Relaxed structures from a DFT study of interstitial W at the Lomer edge dislocation in Si (Fd-3m)

They can include metastable forms and reference structures, such as a clean host or a free molecule. Learned potentials proposed many of the starting structures, and made any amorphous part.

The defect in the dipole's cell (Si560W, charge +2), relaxed in r2SCAN:
561
Lattice="19.118 -19.3038 -1.9265 19.1181 19.3038 1.9234 0 0 15.3992" pbc="T T T"
Si 19.201 -17.249 -0.002
Si 21.21 -15.862 -0.003
Si 17.391 -15.84 -0.003
Si 15.898 -11.674 -0.003
Si 19.627 -11.734 -0.003
Si 23.463 -11.727 -0.002
Si 12.128 -11.555 -0.003
Si 25.441 -10.362 -0.002
Si 10.193 -10.295 -0.001
Si 14.055 -10.286 -0.002
Si 17.785 -10.309 -0.004
Si 21.548 -10.337 -0.003
Si 8.267 -6.476 0
Si 12.113 -6.466 -0.001
Si 15.832 -6.29 -0.003
Si 19.543 -6.177 -0.004
Si 23.409 -6.163 -0.003
Si 27.376 -6.053 -0.002
Si 31.283 -6.034 -0.001
Si 10.19 -5.237 0
Si 6.485 -5.026 0.001
Si 13.901 -5.01 -0.001
Si 17.594 -4.793 -0.003
Si 21.415 -4.79 -0.003
Si 25.327 -4.768 -0.003
Si 33.343 -4.739 -0.002
Si 29.328 -4.575 -0.002
Si 8.978 -1.248 0
Si 11.353 -1.246 0.001
Si 23.113 -0.954 -0.003
Si 5.403 -0.765 0
Si 14.87 -0.846 -0.001
Si 1.541 -0.71 -0.001
Si 35.914 -0.668 -0.004
Si 26.763 -0.563 -0.003
Si 19.076 -0.502 -0.004
Si 31.982 -0.549 -0.003
Si 20.404 1.789 1.627
Si 18.849 -18.591 1.923
Si 17.581 -14.484 1.922
Si 21.392 -14.492 1.922
Si 19.529 -13.102 1.922
Si 23.388 -13.129 1.923
Si 15.831 -12.985 1.924
Si 10.19 -9.014 1.923
Si 14.052 -9 1.922
Si 17.787 -8.97 1.92
Si 21.553 -8.947 1.922
Si 25.45 -8.93 1.924
Si 29.312 -8.924 1.928
Si 8.255 -7.753 1.925
Si 12.126 -7.743 1.924
Si 15.9 -7.606 1.921
Si 23.474 -7.564 1.923
Si 19.633 -7.547 1.92
Si 27.384 -7.489 1.928
Si 10.191 -3.992 1.926
Si 6.577 -3.726 1.927
Si 13.802 -3.714 1.928
Si 17.434 -3.409 1.9
Si 21.24 -3.417 1.92
Si 33.474 -3.343 1.923
Si 29.342 -3.119 1.928
Si 8.498 -2.481 1.927
Si 11.878 -2.47 1.927
Si 4.983 -2.099 1.925
Si 15.417 -2.096 1.946
Si 19.245 -1.97 1.874
Si 35.575 -2.02 1.922
Si 27.109 -1.913 1.932
Si 31.583 -1.896 1.923
Si 7.917 1.899 1.925
Si 12.39 1.91 1.929
Si 3.931 2.023 1.925
Si 24.109 2.063 1.914
Si 34.528 2.099 1.921
Si 27.641 2.464 1.916
Si 31.022 2.486 1.928
Si 10.152 3.123 1.926
Si 6.028 3.35 1.924
Si 14.222 3.427 1.939
Si 22.076 3.376 1.896
Si 18.086 3.592 1.935
Si 25.711 3.695 1.918
Si 32.939 3.731 1.924
Si 29.323 3.99 1.922
Si 8.245 7.491 1.926
Si 12.105 7.505 1.932
Si 15.999 7.608 1.943
Si 19.865 7.557 1.918
Si 23.6 7.6 1.921
Si 27.374 7.737 1.921
Si 10.177 8.939 1.927
Si 14.027 8.963 1.936
Si 17.944 8.959 1.924
Si 21.718 8.973 1.923
Si 25.448 8.995 1.923
Si 23.677 12.988 1.924
Si 16.114 13.137 1.925
Si 19.976 13.105 1.924
Si 18.114 14.497 1.924
Si 21.926 14.486 1.924
Si 25.256 -3.417 1.959
Si 23.196 -2.141 1.992
Si 16.256 2.125 1.98
Si 19.2 -17.249 3.848
Si 21.212 -15.863 3.847
Si 17.39 -15.84 3.847
Si 15.899 -11.672 3.847
Si 19.628 -11.733 3.847
Si 23.465 -11.727 3.848
Si 12.128 -11.554 3.847
Si 25.443 -10.363 3.849
Si 10.193 -10.294 3.849
Si 14.055 -10.285 3.848
Si 17.786 -10.307 3.846
Si 21.549 -10.338 3.847
Si 12.11 -6.471 3.85
Si 15.837 -6.282 3.838
Si 19.538 -6.179 3.845
Si 23.407 -6.165 3.85
Si 17.6 -4.778 3.831
Si 21.408 -4.794 3.843
Si 33.344 -4.739 3.849
Si 8.992 -1.241 3.849
Si 1.541 -0.709 3.85
Si 14.964 -0.739 3.846
Si 18.838 -0.695 3.829
Si 22.744 -0.694 3.833
Si 35.909 -0.667 3.846
Si 26.685 -0.556 3.846
Si 31.972 -0.545 3.847
Si 12.821 0.558 3.849
Si 3.598 0.67 3.85
Si 16.772 0.702 3.838
Si 20.678 0.693 3.752
Si 24.549 0.749 3.844
Si 34.102 0.767 3.846
Si 28.137 1.24 3.846
Si 30.517 1.245 3.846
Si 6.159 4.746 3.85
Si 21.903 4.759 3.82
Si 25.605 5.001 3.841
Si 33.025 5.03 3.849
Si 29.315 5.236 3.845
Si 19.991 6.194 3.844
Si 23.664 6.268 3.835
Si 27.389 6.462 3.846
Si 31.238 6.475 3.846
Si 21.718 10.31 3.849
Si 25.448 10.281 3.848
Si 19.878 11.737 3.85
Si 23.608 11.673 3.848
Si 22.118 15.842 3.849
Si 18.297 15.866 3.849
Si 20.309 17.251 3.848
Si 8.265 -6.48 3.851
Si 27.382 -6.061 3.865
Si 31.282 -6.032 3.853
Si 10.188 -5.239 3.851
Si 6.484 -5.027 3.852
Si 13.896 -5.016 3.851
Si 25.336 -4.785 3.877
Si 29.327 -4.576 3.855
Si 11.372 -1.24 3.851
Si 5.404 -0.765 3.85
Si 7.534 0.548 3.85
Si 10.171 4.583 3.853
Si 14.168 4.782 3.875
Si 18.102 4.843 3.911
Si 8.215 6.045 3.851
Si 12.118 6.066 3.862
Si 16.078 6.185 3.855
Si 17.953 10.347 3.851
Si 14.047 10.385 3.86
Si 16.036 11.736 3.851
Si 12.126 11.83 3.855
Si 20.321 2.017 5.727
Si 18.848 -18.592 5.772
Si 17.581 -14.484 5.771
Si 21.393 -14.493 5.772
Si 19.529 -13.102 5.771
Si 23.39 -13.131 5.772
Si 15.83 -12.987 5.771
Si 10.189 -9.016 5.775
Si 14.054 -8.996 5.769
Si 17.785 -8.969 5.77
Si 21.551 -8.948 5.772
Si 25.449 -8.931 5.775
Si 29.314 -8.926 5.779
Si 8.252 -7.759 5.775
Si 12.125 -7.743 5.776
Si 15.902 -7.6 5.766
Si 23.47 -7.565 5.774
Si 19.631 -7.547 5.771
Si 27.386 -7.494 5.783
Si 10.186 -3.992 5.774
Si 6.578 -3.724 5.775
Si 13.798 -3.709 5.771
Si 17.384 -3.44 5.766
Si 21.214 -3.424 5.767
Si 25.18 -3.351 5.773
Si 33.469 -3.341 5.772
Si 29.323 -3.11 5.774
Si 8.498 -2.476 5.774
Si 11.873 -2.473 5.775
Si 4.982 -2.098 5.775
Si 15.398 -2.079 5.769
Si 19.199 -2.029 5.764
Si 23.074 -2.026 5.77
Si 35.572 -2.019 5.771
Si 27.072 -1.899 5.774
Si 31.574 -1.894 5.772
Si 7.929 1.898 5.774
Si 12.43 1.903 5.776
Si 3.934 2.023 5.774
Si 16.432 2.028 5.774
Si 24.11 2.08 5.767
Si 34.526 2.099 5.771
Si 27.634 2.472 5.771
Si 31.009 2.478 5.772
Si 10.177 3.118 5.775
Si 6.035 3.347 5.774
Si 14.325 3.352 5.776
Si 18.303 3.406 5.784
Si 22.124 3.441 5.769
Si 25.71 3.71 5.772
Si 32.929 3.725 5.771
Si 29.32 3.992 5.772
Si 8.249 7.49 5.776
Si 12.114 7.5 5.785
Si 16.028 7.578 5.784
Si 19.875 7.555 5.777
Si 23.6 7.59 5.764
Si 27.375 7.737 5.771
Si 10.183 8.936 5.781
Si 14.047 8.942 5.778
Si 17.953 8.954 5.775
Si 21.724 8.971 5.773
Si 25.445 8.99 5.769
Si 23.677 12.986 5.774
Si 16.115 13.137 5.775
Si 19.977 13.104 5.775
Si 18.115 14.496 5.775
Si 21.926 14.485 5.774
Si 19.2 -17.249 7.697
Si 21.212 -15.863 7.696
Si 17.39 -15.84 7.696
Si 15.899 -11.672 7.695
Si 19.626 -11.734 7.696
Si 23.464 -11.729 7.696
Si 12.131 -11.551 7.698
Si 25.443 -10.366 7.696
Si 10.193 -10.296 7.7
Si 14.058 -10.28 7.698
Si 17.785 -10.306 7.695
Si 21.548 -10.34 7.696
Si 8.264 -6.48 7.699
Si 12.111 -6.465 7.699
Si 15.824 -6.294 7.696
Si 19.53 -6.18 7.695
Si 23.397 -6.159 7.696
Si 27.358 -6.037 7.697
Si 31.277 -6.029 7.694
Si 10.186 -5.239 7.699
Si 6.485 -5.026 7.7
Si 13.897 -5.008 7.699
Si 17.582 -4.795 7.696
Si 21.397 -4.791 7.696
Si 25.299 -4.743 7.697
Si 33.34 -4.738 7.696
Si 29.318 -4.571 7.695
Si 8.993 -1.242 7.699
Si 11.373 -1.24 7.7
Si 5.405 -0.765 7.699
Si 14.964 -0.755 7.698
Si 1.54 -0.709 7.699
Si 18.84 -0.704 7.697
Si 22.728 -0.679 7.697
Si 35.908 -0.667 7.696
Si 26.673 -0.549 7.697
Si 31.969 -0.545 7.696
Si 7.536 0.548 7.699
Si 12.829 0.552 7.699
Si 3.599 0.67 7.699
Si 16.779 0.675 7.699
Si 20.668 0.703 7.7
Si 24.54 0.758 7.699
Si 34.1 0.767 7.696
Si 28.132 1.241 7.696
Si 30.513 1.244 7.696
Si 10.182 4.579 7.699
Si 6.163 4.745 7.698
Si 14.205 4.746 7.699
Si 18.111 4.797 7.701
Si 21.922 4.789 7.701
Si 25.609 5.008 7.698
Si 33.022 5.026 7.695
Si 29.318 5.237 7.697
Si 8.222 6.041 7.699
Si 12.144 6.041 7.698
Si 16.105 6.162 7.7
Si 19.98 6.182 7.7
Si 23.679 6.29 7.7
Si 27.394 6.465 7.698
Si 31.24 6.477 7.697
Si 17.955 10.345 7.7
Si 21.723 10.308 7.7
Si 25.444 10.273 7.699
Si 14.057 10.376 7.7
Si 16.039 11.735 7.699
Si 19.88 11.734 7.699
Si 23.61 11.673 7.699
Si 12.132 11.823 7.701
Si 22.116 15.842 7.699
Si 18.294 15.868 7.699
Si 20.308 17.251 7.698
Si 18.849 -18.592 9.622
Si 17.581 -14.484 9.621
Si 21.391 -14.492 9.621
Si 19.528 -13.102 9.621
Si 23.388 -13.13 9.621
Si 15.831 -12.984 9.619
Si 10.19 -9.014 9.624
Si 14.055 -8.997 9.625
Si 17.784 -8.97 9.621
Si 21.55 -8.948 9.62
Si 25.448 -8.931 9.619
Si 29.315 -8.929 9.612
Si 8.256 -7.753 9.626
Si 12.126 -7.743 9.623
Si 15.902 -7.6 9.628
Si 23.469 -7.565 9.619
Si 19.63 -7.548 9.621
Si 27.386 -7.496 9.609
Si 10.185 -3.993 9.624
Si 6.578 -3.723 9.625
Si 13.797 -3.709 9.625
Si 17.384 -3.441 9.624
Si 21.214 -3.424 9.625
Si 25.18 -3.352 9.62
Si 33.469 -3.342 9.621
Si 29.324 -3.113 9.62
Si 8.498 -2.476 9.624
Si 11.872 -2.473 9.624
Si 4.981 -2.098 9.624
Si 15.398 -2.079 9.627
Si 19.199 -2.03 9.631
Si 23.074 -2.026 9.625
Si 35.572 -2.02 9.621
Si 27.073 -1.9 9.62
Si 31.574 -1.894 9.621
Si 7.929 1.898 9.623
Si 12.43 1.903 9.622
Si 3.934 2.023 9.623
Si 16.432 2.028 9.624
Si 24.11 2.08 9.63
Si 34.526 2.099 9.62
Si 27.634 2.471 9.623
Si 31.009 2.478 9.621
Si 10.177 3.118 9.623
Si 6.035 3.347 9.623
Si 14.324 3.352 9.623
Si 18.303 3.405 9.617
Si 22.124 3.441 9.635
Si 25.71 3.71 9.626
Si 32.929 3.725 9.619
Si 29.32 3.992 9.622
Si 8.25 7.488 9.622
Si 12.117 7.495 9.614
Si 16.029 7.577 9.616
Si 19.875 7.554 9.623
Si 23.6 7.59 9.636
Si 27.375 7.736 9.625
Si 10.189 8.928 9.619
Si 14.048 8.94 9.621
Si 17.954 8.953 9.624
Si 21.725 8.971 9.626
Si 25.446 8.99 9.629
Si 23.677 12.988 9.624
Si 16.113 13.138 9.623
Si 19.976 13.104 9.623
Si 18.114 14.496 9.623
Si 21.926 14.485 9.623
Si 20.321 2.016 9.671
Si 19.201 -17.249 11.547
Si 21.21 -15.863 11.546
Si 17.391 -15.841 11.546
Si 15.897 -11.673 11.546
Si 19.626 -11.733 11.546
Si 23.462 -11.727 11.546
Si 12.128 -11.554 11.547
Si 25.44 -10.363 11.545
Si 10.193 -10.294 11.55
Si 14.054 -10.285 11.548
Si 17.784 -10.308 11.546
Si 21.547 -10.338 11.546
Si 12.111 -6.47 11.548
Si 19.538 -6.18 11.546
Si 23.407 -6.165 11.543
Si 27.383 -6.064 11.529
Si 31.283 -6.035 11.543
Si 10.189 -5.237 11.55
Si 6.484 -5.026 11.549
Si 13.897 -5.015 11.547
Si 25.337 -4.786 11.516
Si 33.343 -4.74 11.545
Si 29.328 -4.578 11.541
Si 8.992 -1.242 11.549
Si 11.372 -1.24 11.548
Si 5.405 -0.765 11.548
Si 1.54 -0.71 11.548
Si 14.964 -0.739 11.55
Si 35.909 -0.667 11.545
Si 26.685 -0.557 11.548
Si 31.972 -0.546 11.545
Si 7.534 0.548 11.548
Si 12.821 0.558 11.55
Si 3.598 0.67 11.548
Si 34.102 0.767 11.545
Si 28.137 1.239 11.547
Si 30.518 1.245 11.547
Si 10.172 4.581 11.545
Si 6.159 4.745 11.547
Si 14.17 4.78 11.525
Si 18.103 4.842 11.49
Si 33.025 5.03 11.541
Si 29.316 5.236 11.547
Si 8.216 6.043 11.547
Si 12.12 6.063 11.537
Si 16.079 6.184 11.545
Si 31.239 6.476 11.545
Si 17.953 10.346 11.547
Si 25.448 10.281 11.55
Si 14.048 10.385 11.538
Si 16.036 11.736 11.547
Si 19.878 11.737 11.548
Si 23.608 11.673 11.549
Si 12.126 11.829 11.541
Si 22.116 15.842 11.548
Si 18.294 15.867 11.548
Si 20.307 17.251 11.547
Si 8.267 -6.476 11.55
Si 15.837 -6.282 11.554
Si 17.6 -4.779 11.562
Si 21.407 -4.794 11.55
Si 18.837 -0.696 11.562
Si 22.744 -0.695 11.562
Si 16.771 0.702 11.561
Si 20.678 0.691 11.649
Si 24.549 0.749 11.554
Si 21.903 4.759 11.582
Si 25.606 5.001 11.556
Si 19.992 6.194 11.556
Si 23.664 6.268 11.566
Si 27.389 6.462 11.55
Si 21.718 10.31 11.55
Si 25.256 -3.419 13.433
Si 23.196 -2.143 13.403
Si 16.258 2.124 13.419
Si 18.851 -18.592 13.472
Si 17.579 -14.484 13.471
Si 21.389 -14.492 13.471
Si 19.527 -13.101 13.471
Si 23.383 -13.128 13.471
Si 15.828 -12.986 13.471
Si 10.19 -9.014 13.474
Si 14.052 -9 13.472
Si 17.787 -8.971 13.471
Si 21.553 -8.947 13.471
Si 25.45 -8.931 13.471
Si 29.312 -8.925 13.471
Si 8.256 -7.752 13.475
Si 12.126 -7.742 13.475
Si 15.9 -7.606 13.473
Si 23.474 -7.564 13.471
Si 19.633 -7.547 13.472
Si 27.383 -7.489 13.468
Si 10.191 -3.991 13.474
Si 6.577 -3.726 13.474
Si 13.802 -3.713 13.469
Si 17.434 -3.41 13.49
Si 21.238 -3.417 13.472
Si 33.474 -3.344 13.471
Si 29.341 -3.12 13.467
Si 8.497 -2.48 13.471
Si 11.878 -2.469 13.474
Si 4.983 -2.098 13.474
Si 15.418 -2.096 13.451
Si 19.243 -1.969 13.521
Si 35.575 -2.02 13.471
Si 27.108 -1.914 13.463
Si 31.583 -1.896 13.47
Si 7.917 1.899 13.473
Si 12.39 1.909 13.47
Si 3.931 2.023 13.473
Si 24.11 2.063 13.483
Si 34.529 2.099 13.47
Si 27.642 2.464 13.476
Si 31.023 2.486 13.464
Si 10.152 3.122 13.472
Si 6.028 3.349 13.473
Si 14.223 3.426 13.461
Si 22.077 3.375 13.508
Si 18.088 3.59 13.468
Si 25.711 3.695 13.479
Si 32.939 3.731 13.465
Si 29.324 3.99 13.471
Si 8.244 7.491 13.471
Si 12.105 7.504 13.465
Si 16 7.608 13.456
Si 19.865 7.557 13.481
Si 23.6 7.6 13.478
Si 27.375 7.738 13.474
Si 10.177 8.938 13.468
Si 14.027 8.962 13.462
Si 17.944 8.959 13.474
Si 21.718 8.972 13.477
Si 25.448 8.995 13.475
Si 23.676 12.988 13.473
Si 16.114 13.137 13.472
Si 19.976 13.105 13.473
Si 18.114 14.497 13.473
Si 21.926 14.485 13.473
Si 20.404 1.786 13.771
Si 21.231 0.348 15.401
Si 7.53 0.549 15.399
Si 12.785 0.561 15.399
Si 3.598 0.67 15.399
Si 24.665 0.736 15.398
Si 16.406 0.815 15.399
Si 34.108 0.766 15.395
Si 28.187 1.241 15.396
Si 30.553 1.26 15.396
W 18.346 2.142 15.401
Si 10.154 4.583 15.398
Si 6.152 4.746 15.398
Si 14.128 4.794 15.399
Si 21.898 4.774 15.4
Si 17.958 4.951 15.4
Si 25.596 5.002 15.398
Si 33.022 5.027 15.394
Si 29.312 5.234 15.396
Si 8.205 6.047 15.398
Si 12.09 6.074 15.399
Si 19.952 6.175 15.4
Si 15.983 6.253 15.399
Si 23.658 6.28 15.4
Si 27.384 6.46 15.398
Si 31.235 6.474 15.396
Si 17.95 10.349 15.399
Si 21.719 10.313 15.399
Si 25.448 10.283 15.398
Si 14.05 10.381 15.398
Si 16.034 11.738 15.398
Si 19.877 11.738 15.399
Si 23.608 11.675 15.398
Si 12.128 11.828 15.398
Si 22.117 15.842 15.398
Si 18.296 15.867 15.398
Si 20.309 17.251 15.397
